Relaxed structures from a DFT study of these cases:
- pinacolborane adsorbed on amorphous Al2O3 with 7.2 OH per nm²
- the reaction O-H* + HBpin → O-B(pin)* + H2 (HBpin = pinacolborane) on amorphous Al2O3 with 7.2 OH per nm²
- the reaction HBpin → B(pin)* + H* (HBpin = pinacolborane) on amorphous Al2O3 with 7.2 OH per nm²

They can include metastable forms and reference structures, such as a clean host or a free molecule. Learned potentials proposed many of the starting structures, and made any amorphous part.

A slab (Al36BC6H27O63), relaxed in r2SCAN+rVV10 with the first 52 atoms held:
133
Lattice="10.3634 0 0 -0.0736 10.699 0 0 0 32.5" pbc="T T F"
H 0.559 4.656 6
H 9.607 0.713 6.198
H 5.632 10.403 6.731
O 0.467 5.129 6.828
O 9.748 10.666 6.761
H 9.216 6.821 7.071
O 5.081 10.394 7.52
H 5.85 3.325 7.611
H 1.074 0.032 7.696
O 8.667 6.339 7.703
O 9.895 2.857 7.856
O 7.309 9.059 7.923
O 7.394 1.112 8.008
O 5.21 2.731 8.013
O 2.407 3.369 8.13
Al 9.449 4.684 8.081
Al 1.776 5.05 8.104
O 2.843 6.349 8.106
Al 8.641 10.293 8.097
O 1.708 0.529 8.281
Al 1.059 2.227 8.485
Al 5.694 1.061 8.626
O 7.882 4.029 8.639
O 9.609 8.793 8.656
Al 8.473 2.212 8.85
Al 5.698 9.097 8.78
Al 8.071 7.672 8.858
O 3.776 9.044 9.201
Al 3.864 3.176 9.336
O 0.419 4.942 9.326
O 9.387 0.712 9.424
Al 3.141 7.388 9.432
O 4.031 1.361 9.509
O 6.329 7.542 9.528
Al 2.936 10.63 9.5
O 5.972 10.427 9.972
Al 6.879 4.149 10.114
O 0.801 2.328 10.245
O 5.134 4.168 10.174
Al 10.305 8.272 10.16
O 1.593 7.613 10.329
O 9.011 7.104 10.36
O 7.605 2.534 10.503
O 2.728 4.054 10.619
Al 0.226 0.58 10.739
O 4.096 6.629 10.674
Al 0.954 4.024 10.782
O 1.936 10.629 10.955
O 7.274 5.504 11.122
Al 5.875 6.843 11.183
O 9.971 9.604 11.252
Al 4.009 4.947 11.604
Al 5.878 10.12 11.637
Al 8.893 5.932 11.703
O 10.084 4.582 11.959
Al 8.01 1.812 12.094
Al 1.998 7.28 12.09
O 9.724 1.298 12.197
O 6.363 8.45 12.188
O 4.381 10.559 12.484
O 6.877 0.542 12.585
O 2.485 5.648 12.588
O 5.237 5.968 12.622
O 0.294 7.455 12.693
Al 2.552 10.42 12.689
O 4.497 3.577 12.761
Al 10.105 9.161 12.906
O 2.757 8.546 13.06
O 7.598 3.093 13.204
O 2.292 1.484 13.295
O 8.645 5.95 13.515
O 0.903 10.259 13.522
Al 0.394 1.247 13.711
Al 3.501 2.582 13.808
Al 5.995 3.362 13.782
Al 9.75 4.402 13.841
Al 7.069 8.523 13.86
Al 5.353 0.251 14.02
O 8.818 8.64 13.961
O 0.108 2.885 14.309
Al 2.285 5.398 14.328
Al 5.132 6.165 14.324
O 5.067 1.926 14.492
Al 9.974 7.082 14.474
O 0.587 5.554 14.589
O 6.499 7.16 14.793
O 6.588 9.983 14.79
O 9.415 0.802 14.939
O 2.867 3.832 14.897
O 6.036 4.736 14.924
O 3.503 6.609 14.885
Al 2.856 8.381 14.931
O 3.841 10.063 14.88
Al 7.65 5.662 15.086
O 0.995 8.098 15.194
O 8.642 4.205 15.378
Al 9.154 2.509 15.586
Al 8.006 10.645 15.668
H 3.831 10.169 15.848
H 2.501 3.52 15.866
O 8.858 6.789 15.947
H 0.858 8.424 16.092
O 7.596 1.62 16.239
H 8.557 7.632 16.345
H 1.264 1.096 16.625
H 6.823 1.956 16.693
O 3.061 8.641 16.686
H 4.613 2.474 16.856
O 8.366 9.435 16.859
O 2.1 3.168 17.109
O 10.103 2.587 17.155
H 3.16 7.886 17.264
B 1.16 2.036 17.393
H 4.226 4.846 17.376
H 9.992 3.426 17.618
H 8.928 9.669 17.599
H 3.813 1.197 17.799
C 4.2 2.218 17.835
C 3.085 3.206 18.17
C 3.638 4.615 18.268
H 2.837 5.348 18.355
H 4.997 2.262 18.58
O 1.386 1.733 18.774
H 0.857 4.423 19.13
H 4.293 4.708 19.137
C 2.216 2.729 19.37
C 1.343 3.856 19.927
H 3.511 1.188 20.157
C 3.009 2.092 20.497
H 1.922 4.56 20.529
H 0.573 3.415 20.56
H 3.753 2.786 20.897
H 2.332 1.817 21.307

A slab (Al36BC6H27O63), relaxed in r2SCAN+rVV10 with the first 52 atoms held:
133
Lattice="10.3634 0 0 -0.0736 10.699 0 0 0 32.5" pbc="T T F"
H 0.559 4.656 6
H 9.607 0.713 6.198
H 5.632 10.403 6.731
O 0.467 5.129 6.828
O 9.748 10.666 6.761
H 9.216 6.821 7.071
O 5.081 10.394 7.52
H 5.85 3.325 7.611
H 1.074 0.032 7.696
O 8.667 6.339 7.703
O 9.895 2.857 7.856
O 7.309 9.059 7.923
O 7.394 1.112 8.008
O 5.21 2.731 8.013
O 2.407 3.369 8.13
Al 9.449 4.684 8.081
Al 1.776 5.05 8.104
O 2.843 6.349 8.106
Al 8.641 10.293 8.097
O 1.708 0.529 8.281
Al 1.059 2.227 8.485
Al 5.694 1.061 8.626
O 7.882 4.029 8.639
O 9.609 8.793 8.656
Al 8.473 2.212 8.85
Al 5.698 9.097 8.78
Al 8.071 7.672 8.858
O 3.776 9.044 9.201
Al 3.864 3.176 9.336
O 0.419 4.942 9.326
O 9.387 0.712 9.424
Al 3.141 7.388 9.432
O 4.031 1.361 9.509
O 6.329 7.542 9.528
Al 2.936 10.63 9.5
O 5.972 10.427 9.972
Al 6.879 4.149 10.114
O 0.801 2.328 10.245
O 5.134 4.168 10.174
Al 10.305 8.272 10.16
O 1.593 7.613 10.329
O 9.011 7.104 10.36
O 7.605 2.534 10.503
O 2.728 4.054 10.619
Al 0.226 0.58 10.739
O 4.096 6.629 10.674
Al 0.954 4.024 10.782
O 1.936 10.629 10.955
O 7.274 5.504 11.122
Al 5.875 6.843 11.183
O 9.971 9.604 11.252
Al 4.009 4.947 11.604
Al 5.891 10.124 11.646
Al 8.882 5.948 11.723
O 10.048 4.556 11.958
Al 8.019 1.823 12.089
Al 1.996 7.274 12.079
O 9.743 1.334 12.204
O 6.356 8.436 12.199
O 4.387 10.534 12.499
O 6.892 0.56 12.576
O 2.481 5.652 12.563
O 5.26 5.929 12.627
O 4.498 3.544 12.749
O 0.283 7.442 12.662
Al 2.549 10.398 12.68
Al 10.093 9.14 12.894
O 2.752 8.541 13.047
O 7.619 3.132 13.189
O 2.287 1.437 13.309
O 8.624 5.968 13.545
O 0.888 10.228 13.52
Al 0.395 1.205 13.703
Al 5.984 3.272 13.742
Al 3.469 2.586 13.827
Al 9.634 4.408 13.823
Al 7.071 8.468 13.872
O 8.811 8.639 13.946
Al 5.318 0.208 14.053
O 0.258 2.926 14.346
Al 2.264 5.36 14.307
Al 5.121 6.149 14.315
Al 9.981 7.059 14.429
O 5.045 1.89 14.485
O 0.552 5.521 14.543
H 1.199 3.265 14.652
O 2.606 3.739 14.792
O 3.492 6.587 14.84
O 6.514 7.086 14.808
O 6.591 9.953 14.773
O 9.415 0.888 14.9
Al 2.849 8.345 14.917
O 3.849 10.003 14.914
O 5.862 4.598 15.004
O 1.011 8.068 15.151
O 8.64 4.173 15.363
Al 7.708 5.724 15.434
Al 8.004 10.682 15.622
Al 9.15 2.502 15.807
H 3.863 10.06 15.887
O 8.99 6.887 15.978
H 0.9 8.258 16.091
O 7.58 1.604 16.243
H 8.714 7.757 16.355
B 5.596 4.574 16.511
H 6.822 2.089 16.645
H 4.497 5.04 16.716
O 3.021 8.569 16.69
O 8.445 9.469 16.796
O 6.692 5.494 16.991
O 5.887 3.35 17.206
H 3.208 7.8 17.227
O 10.074 2.455 17.265
H 0.525 2.949 17.354
H 9.013 9.755 17.514
H 8.947 4.444 18.051
C 6.924 5.179 18.401
H 8.825 6.161 18.46
C 6.215 3.746 18.562
H 8.075 2.59 18.657
C 8.417 5.171 18.665
H 4.173 4.44 18.898
H 5.206 6.384 18.967
H 6.751 7.239 18.954
H 6.608 1.728 19.148
C 7.122 2.691 19.173
C 6.266 6.293 19.199
H 4.497 2.777 19.378
C 4.911 3.786 19.357
H 8.605 4.935 19.713
H 7.321 2.933 20.219
H 6.375 6.117 20.271
H 5.079 4.108 20.385

A slab (Al36BC6H27O63), relaxed in r2SCAN+rVV10 with the first 52 atoms held:
133
Lattice="10.3634 0 0 -0.0736 10.699 0 0 0 32.5" pbc="T T F"
H 0.559 4.656 6
H 9.607 0.713 6.198
H 5.632 10.403 6.731
O 0.467 5.129 6.828
O 9.748 10.666 6.761
H 9.216 6.821 7.071
O 5.081 10.394 7.52
H 5.85 3.325 7.611
H 1.074 0.032 7.696
O 8.667 6.339 7.703
O 9.895 2.857 7.856
O 7.309 9.059 7.923
O 7.394 1.112 8.008
O 5.21 2.731 8.013
O 2.407 3.369 8.13
Al 9.449 4.684 8.081
Al 1.776 5.05 8.104
O 2.843 6.349 8.106
Al 8.641 10.293 8.097
O 1.708 0.529 8.281
Al 1.059 2.227 8.485
Al 5.694 1.061 8.626
O 7.882 4.029 8.639
O 9.609 8.793 8.656
Al 8.473 2.212 8.85
Al 5.698 9.097 8.78
Al 8.071 7.672 8.858
O 3.776 9.044 9.201
Al 3.864 3.176 9.336
O 0.419 4.942 9.326
O 9.387 0.712 9.424
Al 3.141 7.388 9.432
O 4.031 1.361 9.509
O 6.329 7.542 9.528
Al 2.936 10.63 9.5
O 5.972 10.427 9.972
Al 6.879 4.149 10.114
O 0.801 2.328 10.245
O 5.134 4.168 10.174
Al 10.305 8.272 10.16
O 1.593 7.613 10.329
O 9.011 7.104 10.36
O 7.605 2.534 10.503
O 2.728 4.054 10.619
Al 0.226 0.58 10.739
O 4.096 6.629 10.674
Al 0.954 4.024 10.782
O 1.936 10.629 10.955
O 7.274 5.504 11.122
Al 5.875 6.843 11.183
O 9.971 9.604 11.252
Al 4.009 4.947 11.604
Al 5.882 10.121 11.644
Al 8.885 5.94 11.729
O 10.066 4.565 11.964
Al 8.005 1.823 12.095
Al 2.002 7.288 12.076
O 9.724 1.322 12.194
O 6.35 8.436 12.202
O 4.377 10.546 12.494
O 6.872 0.558 12.587
O 2.484 5.659 12.563
O 5.261 5.93 12.625
O 0.305 7.463 12.675
Al 2.541 10.405 12.679
O 4.476 3.571 12.778
Al 10.097 9.161 12.9
O 2.767 8.543 13.051
O 7.583 3.13 13.182
O 2.272 1.458 13.28
O 8.653 5.977 13.547
O 0.896 10.249 13.517
Al 0.363 1.235 13.71
Al 3.48 2.547 13.787
Al 5.976 3.281 13.769
Al 9.671 4.4 13.853
Al 7.081 8.469 13.872
O 8.818 8.636 13.943
Al 5.334 0.208 14.043
Al 2.261 5.41 14.295
Al 5.138 6.155 14.313
O 0.178 2.907 14.369
Al 9.986 7.077 14.429
O 5.026 1.888 14.481
O 0.57 5.539 14.573
H 1.588 3.357 14.798
O 2.559 3.718 14.787
O 3.504 6.581 14.843
O 6.532 7.079 14.809
O 6.584 9.94 14.778
O 9.415 0.817 14.903
Al 2.86 8.36 14.919
O 3.844 10.024 14.908
O 5.803 4.596 15.021
O 1.028 8.081 15.162
O 8.625 4.201 15.371
Al 7.733 5.744 15.463
Al 7.987 10.687 15.64
Al 9.19 2.502 15.732
H 3.867 10.077 15.882
O 9.005 6.918 15.99
H 0.93 8.217 16.113
O 7.564 1.639 16.16
H 8.72 7.788 16.363
B 5.576 4.588 16.529
H 6.834 2.121 16.608
O 3.059 8.555 16.69
H 4.484 5.067 16.758
O 8.388 9.477 16.835
O 6.687 5.497 16.998
O 5.859 3.357 17.211
H 3.358 7.807 17.206
O 10.016 2.42 17.259
H 0.477 2.883 17.397
H 8.985 9.76 17.531
H 8.942 4.413 18.031
C 6.933 5.166 18.406
H 8.843 6.131 18.45
H 8.065 2.562 18.604
C 6.216 3.738 18.565
C 8.428 5.144 18.653
H 4.19 4.454 18.958
H 5.231 6.384 18.997
H 6.786 7.222 18.979
H 6.598 1.71 19.119
C 7.125 2.667 19.144
C 6.292 6.28 19.219
H 4.501 2.777 19.399
C 4.929 3.781 19.387
H 8.623 4.902 19.699
H 7.35 2.893 20.188
H 6.407 6.093 20.288
H 5.123 4.08 20.417

A slab (Al36BC6H27O63), relaxed in r2SCAN+rVV10 with the first 52 atoms held:
133
Lattice="10.3634 0 0 -0.0736 10.699 0 0 0 32.5" pbc="T T F"
H 0.559 4.656 6
H 9.607 0.713 6.198
H 5.632 10.403 6.731
O 0.467 5.129 6.828
O 9.748 10.666 6.761
H 9.216 6.821 7.071
O 5.081 10.394 7.52
H 5.85 3.325 7.611
H 1.074 0.032 7.696
O 8.667 6.339 7.703
O 9.895 2.857 7.856
O 7.309 9.059 7.923
O 7.394 1.112 8.008
O 5.21 2.731 8.013
O 2.407 3.369 8.13
Al 9.449 4.684 8.081
Al 1.776 5.05 8.104
O 2.843 6.349 8.106
Al 8.641 10.293 8.097
O 1.708 0.529 8.281
Al 1.059 2.227 8.485
Al 5.694 1.061 8.626
O 7.882 4.029 8.639
O 9.609 8.793 8.656
Al 8.473 2.212 8.85
Al 5.698 9.097 8.78
Al 8.071 7.672 8.858
O 3.776 9.044 9.201
Al 3.864 3.176 9.336
O 0.419 4.942 9.326
O 9.387 0.712 9.424
Al 3.141 7.388 9.432
O 4.031 1.361 9.509
O 6.329 7.542 9.528
Al 2.936 10.63 9.5
O 5.972 10.427 9.972
Al 6.879 4.149 10.114
O 0.801 2.328 10.245
O 5.134 4.168 10.174
Al 10.305 8.272 10.16
O 1.593 7.613 10.329
O 9.011 7.104 10.36
O 7.605 2.534 10.503
O 2.728 4.054 10.619
Al 0.226 0.58 10.739
O 4.096 6.629 10.674
Al 0.954 4.024 10.782
O 1.936 10.629 10.955
O 7.274 5.504 11.122
Al 5.875 6.843 11.183
O 9.971 9.604 11.252
Al 4.009 4.947 11.604
Al 8.886 5.932 11.699
Al 5.921 10.131 11.653
O 10.061 4.557 11.959
Al 8.041 1.81 12.076
Al 1.98 7.268 12.082
O 9.776 1.345 12.211
O 6.368 8.429 12.183
O 7.029 0.479 12.528
O 4.411 10.529 12.522
O 2.463 5.645 12.561
O 5.229 5.962 12.616
O 0.268 7.446 12.693
Al 2.552 10.39 12.701
O 4.51 3.56 12.769
Al 10.074 9.143 12.899
O 2.739 8.524 13.06
O 7.618 3.098 13.177
O 2.304 1.425 13.326
O 8.623 5.946 13.509
O 0.869 10.224 13.551
Al 0.399 1.215 13.717
Al 3.485 2.588 13.828
Al 6.005 3.305 13.781
Al 9.69 4.381 13.817
Al 7.048 8.504 13.857
O 8.804 8.662 13.995
Al 5.205 0.168 14.139
O 0.308 2.929 14.334
Al 2.27 5.344 14.301
Al 5.125 6.124 14.319
O 5.046 1.883 14.499
Al 9.971 7.061 14.484
O 0.56 5.537 14.555
H 1.236 3.25 14.672
O 2.638 3.741 14.808
O 6.482 7.136 14.79
O 6.544 9.971 14.77
O 9.394 0.935 14.939
O 6.041 4.701 14.91
O 3.482 6.566 14.859
Al 2.858 8.334 14.925
O 3.703 10.001 14.933
Al 7.634 5.636 15.078
O 8.641 4.145 15.32
O 1.011 8.074 15.253
Al 8.013 10.629 15.596
Al 9.086 2.512 15.866
O 8.847 6.745 15.937
H 3.689 10.361 15.92
H 0.704 8.65 15.967
O 7.544 1.521 16.318
H 8.562 7.594 16.337
H 1.549 0.322 16.442
O 8.545 9.401 16.715
O 3.202 8.334 16.771
H 6.793 1.729 16.877
H 2.841 2.395 17.136
H 2.965 7.523 17.23
O 10.008 2.605 17.313
O 3.903 10.61 17.306
C 1.552 0.087 17.512
H 10.333 3.467 17.572
H 5.232 8.832 17.644
H 1.288 9.721 17.647
H 8.453 9.559 17.656
B 4.088 9.221 17.769
H 0.743 0.665 17.955
C 2.899 0.475 18.114
C 3.055 1.982 18.125
H 4.066 2.271 18.412
H 2.346 2.427 18.826
O 3.484 9.138 19.059
C 3.085 10.454 19.47
H 5.193 0.497 19.603
H 1.07 9.775 19.883
C 4.316 0.384 20.242
C 1.86 10.352 20.36
H 1.547 0.645 20.603
H 4.05 1.36 20.653
H 4.507 10.421 21.067
H 2.13 9.852 21.291

A slab (Al36BC6H27O63), relaxed in r2SCAN+rVV10 with the first 52 atoms held:
133
Lattice="10.3634 0 0 -0.0736 10.699 0 0 0 32.5" pbc="T T F"
H 0.559 4.656 6
H 9.607 0.713 6.198
H 5.632 10.403 6.731
O 0.467 5.129 6.828
O 9.748 10.666 6.761
H 9.216 6.821 7.071
O 5.081 10.394 7.52
H 5.85 3.325 7.611
H 1.074 0.032 7.696
O 8.667 6.339 7.703
O 9.895 2.857 7.856
O 7.309 9.059 7.923
O 7.394 1.112 8.008
O 5.21 2.731 8.013
O 2.407 3.369 8.13
Al 9.449 4.684 8.081
Al 1.776 5.05 8.104
O 2.843 6.349 8.106
Al 8.641 10.293 8.097
O 1.708 0.529 8.281
Al 1.059 2.227 8.485
Al 5.694 1.061 8.626
O 7.882 4.029 8.639
O 9.609 8.793 8.656
Al 8.473 2.212 8.85
Al 5.698 9.097 8.78
Al 8.071 7.672 8.858
O 3.776 9.044 9.201
Al 3.864 3.176 9.336
O 0.419 4.942 9.326
O 9.387 0.712 9.424
Al 3.141 7.388 9.432
O 4.031 1.361 9.509
O 6.329 7.542 9.528
Al 2.936 10.63 9.5
O 5.972 10.427 9.972
Al 6.879 4.149 10.114
O 0.801 2.328 10.245
O 5.134 4.168 10.174
Al 10.305 8.272 10.16
O 1.593 7.613 10.329
O 9.011 7.104 10.36
O 7.605 2.534 10.503
O 2.728 4.054 10.619
Al 0.226 0.58 10.739
O 4.096 6.629 10.674
Al 0.954 4.024 10.782
O 1.936 10.629 10.955
O 7.274 5.504 11.122
Al 5.875 6.843 11.183
O 9.971 9.604 11.252
Al 4.009 4.947 11.604
Al 5.889 10.121 11.644
Al 8.888 5.931 11.724
O 10.061 4.55 11.958
Al 8.022 1.819 12.089
Al 1.994 7.277 12.074
O 9.738 1.317 12.199
O 6.363 8.445 12.202
O 4.384 10.547 12.499
O 6.872 0.568 12.586
O 2.476 5.65 12.559
O 5.237 5.973 12.618
O 0.287 7.443 12.666
Al 2.549 10.399 12.68
O 4.514 3.588 12.792
Al 10.1 9.145 12.903
O 2.76 8.531 13.055
O 7.664 3.12 13.2
O 2.306 1.448 13.302
O 8.621 5.941 13.535
O 0.898 10.243 13.519
Al 0.383 1.232 13.71
Al 3.522 2.552 13.79
Al 6.043 3.345 13.787
Al 9.629 4.356 13.848
Al 7.068 8.465 13.882
Al 5.359 0.226 14.034
O 8.812 8.634 13.951
Al 2.247 5.394 14.287
Al 5.164 6.131 14.32
O 0.201 2.894 14.385
Al 9.946 7.028 14.419
O 5.076 1.911 14.5
O 0.55 5.507 14.554
H 1.596 3.341 14.782
O 2.57 3.708 14.785
O 6.604 9.96 14.783
O 9.426 0.826 14.915
O 6.032 4.695 14.923
O 3.506 6.537 14.866
O 6.484 7.144 14.87
Al 2.864 8.33 14.916
O 3.881 9.995 14.91
O 1.012 8.038 15.148
O 8.649 4.164 15.425
Al 7.604 5.632 15.418
Al 8.03 10.643 15.621
Al 9.232 2.493 15.764
O 8.925 6.839 15.943
H 3.917 10.041 15.882
H 0.892 8.243 16.083
O 7.594 1.583 16.232
H 8.653 7.707 16.307
H 6.811 1.881 16.693
O 3.048 8.547 16.688
O 8.457 9.469 16.838
H 4.674 5.381 16.993
H 3.186 7.764 17.22
O 10.04 2.372 17.301
O 6.924 5.544 17.342
H 0.556 2.735 17.4
H 9.123 9.772 17.46
B 5.608 5.246 17.704
H 9.658 6.092 18.005
H 9.267 4.37 18.098
H 7.445 3.024 18.349
H 7.828 7.815 18.283
C 9.111 5.34 18.567
C 7.653 5.706 18.674
O 5.487 4.836 18.981
C 7.451 7.157 19.063
H 6.395 7.391 19.22
C 7.27 3.278 19.394
C 6.831 4.723 19.55
H 9.514 5.298 19.583
H 6.496 2.627 19.801
H 8.204 3.088 19.922
H 7.992 7.372 19.986
C 6.756 5.112 21.012
H 6.273 6.078 21.146
H 7.757 5.154 21.444
H 6.182 4.36 21.554

A slab (Al36BC6H27O63), relaxed in r2SCAN+rVV10 with the first 52 atoms held:
133
Lattice="10.3634 0 0 -0.0736 10.699 0 0 0 32.5" pbc="T T F"
H 0.559 4.656 6
H 9.607 0.713 6.198
H 5.632 10.403 6.731
O 0.467 5.129 6.828
O 9.748 10.666 6.761
H 9.216 6.821 7.071
O 5.081 10.394 7.52
H 5.85 3.325 7.611
H 1.074 0.032 7.696
O 8.667 6.339 7.703
O 9.895 2.857 7.856
O 7.309 9.059 7.923
O 7.394 1.112 8.008
O 5.21 2.731 8.013
O 2.407 3.369 8.13
Al 9.449 4.684 8.081
Al 1.776 5.05 8.104
O 2.843 6.349 8.106
Al 8.641 10.293 8.097
O 1.708 0.529 8.281
Al 1.059 2.227 8.485
Al 5.694 1.061 8.626
O 7.882 4.029 8.639
O 9.609 8.793 8.656
Al 8.473 2.212 8.85
Al 5.698 9.097 8.78
Al 8.071 7.672 8.858
O 3.776 9.044 9.201
Al 3.864 3.176 9.336
O 0.419 4.942 9.326
O 9.387 0.712 9.424
Al 3.141 7.388 9.432
O 4.031 1.361 9.509
O 6.329 7.542 9.528
Al 2.936 10.63 9.5
O 5.972 10.427 9.972
Al 6.879 4.149 10.114
O 0.801 2.328 10.245
O 5.134 4.168 10.174
Al 10.305 8.272 10.16
O 1.593 7.613 10.329
O 9.011 7.104 10.36
O 7.605 2.534 10.503
O 2.728 4.054 10.619
Al 0.226 0.58 10.739
O 4.096 6.629 10.674
Al 0.954 4.024 10.782
O 1.936 10.629 10.955
O 7.274 5.504 11.122
Al 5.875 6.843 11.183
O 9.971 9.604 11.252
Al 4.009 4.947 11.604
Al 5.898 10.119 11.644
Al 8.885 5.941 11.718
O 10.041 4.541 11.95
Al 8.026 1.821 12.086
Al 1.988 7.265 12.075
O 9.751 1.328 12.212
O 6.37 8.441 12.204
O 4.395 10.536 12.498
O 6.889 0.566 12.581
O 2.471 5.644 12.557
O 5.237 5.972 12.62
O 0.262 7.421 12.647
Al 2.559 10.398 12.682
O 4.528 3.562 12.762
Al 10.099 9.125 12.898
O 2.739 8.535 13.047
O 7.675 3.127 13.198
O 2.313 1.435 13.327
O 8.594 5.937 13.531
O 0.89 10.225 13.527
Al 0.411 1.205 13.705
Al 3.504 2.595 13.833
Al 6.033 3.341 13.775
Al 9.595 4.36 13.809
Al 7.061 8.461 13.887
Al 5.356 0.233 14.037
O 8.808 8.644 13.958
Al 2.254 5.348 14.296
Al 5.141 6.131 14.322
O 0.276 2.91 14.358
Al 9.944 7.01 14.417
O 5.084 1.912 14.501
O 0.535 5.488 14.52
H 1.203 3.257 14.661
O 2.639 3.744 14.809
O 6.613 9.967 14.782
O 9.423 0.895 14.923
O 6.022 4.693 14.926
O 3.485 6.568 14.851
O 6.473 7.138 14.878
Al 2.843 8.331 14.912
O 3.885 9.984 14.901
O 0.982 8.032 15.131
O 8.657 4.128 15.383
Al 7.596 5.61 15.377
Al 8.055 10.621 15.614
Al 9.174 2.489 15.852
O 8.921 6.812 15.926
H 3.875 10.089 15.867
H 0.783 8.413 15.993
O 7.609 1.53 16.32
H 8.655 7.668 16.323
O 2.995 8.613 16.679
O 8.49 9.432 16.815
H 4.389 5.371 16.85
H 6.956 1.75 16.982
H 5.63 3.387 17.235
O 10.064 2.431 17.328
H 5.062 6.947 17.326
H 2.795 7.886 17.267
O 7.239 5.436 17.373
H 0.351 3.106 17.516
H 9.08 9.726 17.512
C 4.828 5.939 17.667
H 9.45 5.232 17.899
C 6.029 5.223 18.229
C 5.798 3.721 18.261
B 8.337 5.375 18.251
H 4.07 6.013 18.452
H 6.653 3.198 18.697
H 6.859 7.785 18.707
H 4.908 3.484 18.845
O 7.958 5.48 19.542
C 6.537 5.814 19.569
C 6.444 7.333 19.611
H 5.411 7.665 19.719
H 7.014 7.692 20.469
C 5.917 5.187 20.798
H 4.835 5.33 20.794
H 6.132 4.121 20.853
H 6.321 5.665 21.691

A slab (Al36H14O61), relaxed in r2SCAN+rVV10 with the first 52 atoms held:
111
Lattice="10.3634 0 0 -0.0736 10.699 0 0 0 32.5" pbc="T T F"
H 0.559 4.656 6
H 9.607 0.713 6.198
H 5.632 10.403 6.731
O 0.467 5.129 6.828
O 9.748 10.666 6.761
H 9.216 6.821 7.071
O 5.081 10.394 7.52
H 5.85 3.325 7.611
H 1.074 0.032 7.696
O 8.667 6.339 7.703
O 9.895 2.857 7.856
O 7.309 9.059 7.923
O 7.394 1.112 8.008
O 5.21 2.731 8.013
O 2.407 3.369 8.13
Al 9.449 4.684 8.081
Al 1.776 5.05 8.104
O 2.843 6.349 8.106
Al 8.641 10.293 8.097
O 1.708 0.529 8.281
Al 1.059 2.227 8.485
Al 5.694 1.061 8.626
O 7.882 4.029 8.639
O 9.609 8.793 8.656
Al 8.473 2.212 8.85
Al 5.698 9.097 8.78
Al 8.071 7.672 8.858
O 3.776 9.044 9.201
Al 3.864 3.176 9.336
O 0.419 4.942 9.326
O 9.387 0.712 9.424
Al 3.141 7.388 9.432
O 4.031 1.361 9.509
O 6.329 7.542 9.528
Al 2.936 10.63 9.5
O 5.972 10.427 9.972
Al 6.879 4.149 10.114
O 0.801 2.328 10.245
O 5.134 4.168 10.174
Al 10.305 8.272 10.16
O 1.593 7.613 10.329
O 9.011 7.104 10.36
O 7.605 2.534 10.503
O 2.728 4.054 10.619
Al 0.226 0.58 10.739
O 4.096 6.629 10.674
Al 0.954 4.024 10.782
O 1.936 10.629 10.955
O 7.274 5.504 11.122
Al 5.875 6.843 11.183
O 9.971 9.604 11.252
Al 4.009 4.947 11.604
Al 5.863 10.114 11.642
Al 8.897 5.936 11.704
O 10.074 4.56 11.965
Al 8 1.79 12.093
Al 1.99 7.278 12.079
O 9.725 1.317 12.18
O 6.355 8.445 12.186
O 4.366 10.543 12.503
O 6.867 0.538 12.568
O 2.471 5.647 12.563
O 5.229 5.974 12.615
O 0.282 7.432 12.669
Al 2.538 10.393 12.688
O 4.495 3.606 12.821
Al 10.087 9.139 12.902
O 2.752 8.519 13.075
O 2.26 1.456 13.278
O 7.62 3.011 13.3
O 8.627 5.933 13.506
O 0.895 10.228 13.514
Al 0.353 1.208 13.701
Al 3.48 2.546 13.771
Al 9.723 4.389 13.845
Al 5.996 3.303 13.872
Al 7.06 8.527 13.868
O 8.809 8.587 13.936
Al 5.317 0.222 14.06
Al 2.259 5.399 14.291
Al 5.131 6.152 14.314
O 0.125 2.867 14.368
O 5 1.897 14.497
Al 9.944 7.07 14.46
O 0.567 5.545 14.576
O 9.381 0.751 14.85
H 1.597 3.334 14.838
O 2.543 3.705 14.789
O 6.485 7.155 14.791
O 6.564 9.972 14.781
O 6.029 4.732 14.928
O 3.488 6.547 14.887
Al 2.836 8.349 14.948
O 3.807 10.03 14.908
Al 7.632 5.668 15.088
O 0.972 8.075 15.189
O 8.642 4.219 15.361
Al 8.896 2.44 15.476
Al 8.006 0.024 15.726
O 8.844 6.783 15.944
H 3.82 10.137 15.875
H 0.756 8.496 16.031
O 7.562 1.611 16.296
H 8.561 7.653 16.312
O 3.068 8.591 16.695
O 8.44 9.402 16.779
O 9.856 2.661 17.203
H 9.896 3.623 17.312
H 2.983 7.856 17.299
H 9.113 2.351 17.749
H 8.217 9.464 17.709
